Relaxed surfaces of IrNi3Zr8N8Se8 (R-3m)

Miller indices refer to the conventional cell with roughly a = 7.3 Å, c = 28.2 Å. A slab's termination, or an adsorbate's site, needn't be the most stable one. Unless it was free, the lattice is the bulk crystal's, which may come from another functional.

A (0001) slab (1 Ir, 8 N, 3 Ni, 8 Se and 8 Zr atoms, net moment 4.7 μB), relaxed in r2SCAN with the first 10 atoms held:
28
Lattice="7.3511 0 0 -3.6756 6.3663 0 0 0 24.4107" pbc="T T F"
Se -1.74 3.056 6.414
Se 0.159 6.345 6.414
Ni -1.643 5.193 7.613
Ir 3.829 2.034 7.829
Ni -0.058 2.172 7.899
Ni 1.766 5.33 7.899
Se 1.811 1.021 8.871
Se 3.697 4.288 8.871
Se 5.608 1.007 8.981
Se 0.037 4.223 9.049
Zr 0.035 2.129 10.968
Zr 1.849 5.271 10.968
Zr 3.708 2.103 11.077
Zr -1.817 5.293 11.077
N -3.669 6.363 11.331
N 1.884 3.157 11.366
N -1.822 3.169 11.483
N 0.02 6.36 11.483
N 0.092 2.078 13.103
N 1.922 5.248 13.103
N 3.614 2.158 13.34
N -1.913 5.349 13.309
Zr 7.312 0.023 13.471
Zr 1.812 3.198 13.497
Zr -1.694 3.099 13.69
Zr 0.145 6.284 13.69
Se 5.63 0.994 15.449
Se 0.093 4.191 15.455

A (0001) slab with H added as an adsorbate (1 H, 1 Ir, 8 N, 3 Ni, 8 Se and 8 Zr atoms, net moment 4.6 μB), relaxed in r2SCAN with the first 18 atoms held:
29
Lattice="7.3511 0 0 -3.6756 6.3663 0 0 0 24.4107" pbc="T T F"
Se 0.054 4.213 6.449
Se 5.605 1.008 6.462
Zr -1.721 3.114 8.227
Zr 0.118 6.3 8.227
Zr 7.311 0.023 8.441
Zr 1.792 3.21 8.384
N 3.598 2.167 8.571
N -1.915 5.35 8.621
N 0.061 2.089 8.789
N 1.897 5.269 8.789
N 3.676 0.016 10.479
N 1.851 3.175 10.479
N 5.5 3.175 10.479
N 0 0 10.568
Zr 3.676 2.122 10.847
Zr 0 2.146 10.907
Zr -1.817 5.293 10.907
Zr 1.817 5.293 10.907
Se 5.511 1.062 12.844
Se 0.017 4.234 12.874
Se 1.734 1.04 13.079
Se 3.642 4.341 13.076
Ni -0.161 2.189 14.073
Ni 1.702 5.408 14.071
Ir 3.656 2.132 14.219
Ni -1.726 5.24 14.235
H 2.627 2.726 15.271
Se -1.806 3.165 15.511
Se 0.036 6.344 15.51

A (0001) slab with OH added as an adsorbate (1 H, 1 Ir, 8 N, 3 Ni, 1 O, 8 Se and 8 Zr atoms, net moment 4.6 μB), relaxed in r2SCAN with the first 10 atoms held:
30
Lattice="7.3511 0 0 -3.6756 6.3663 0 0 0 24.4107" pbc="T T F"
Se -1.74 3.056 6.414
Se 0.159 6.345 6.414
Ni -1.643 5.193 7.613
Ir 3.829 2.034 7.829
Ni -0.058 2.172 7.899
Ni 1.766 5.33 7.899
Se 1.811 1.021 8.871
Se 3.697 4.288 8.871
Se 5.608 1.007 8.981
Se 0.037 4.223 9.049
Zr 0.015 2.134 11.035
Zr 3.697 2.115 11.181
Zr -1.839 5.291 11.167
Zr 1.842 5.279 11.192
N -0.007 0.013 11.416
N -1.826 3.172 11.43
N 1.86 3.151 11.452
N 0.006 6.361 11.568
N 0.009 2.122 13.105
N 3.686 2.215 13.292
N 1.941 5.236 13.265
N -1.933 5.254 13.269
Zr 0.014 0.094 13.645
Zr -1.728 3.122 13.703
Zr 1.774 3.111 13.662
Zr 0.011 6.357 13.82
O 1.797 1.077 14.859
Se 5.574 1.04 15.54
Se 0.028 4.206 15.545
H 1.69 1.134 15.815
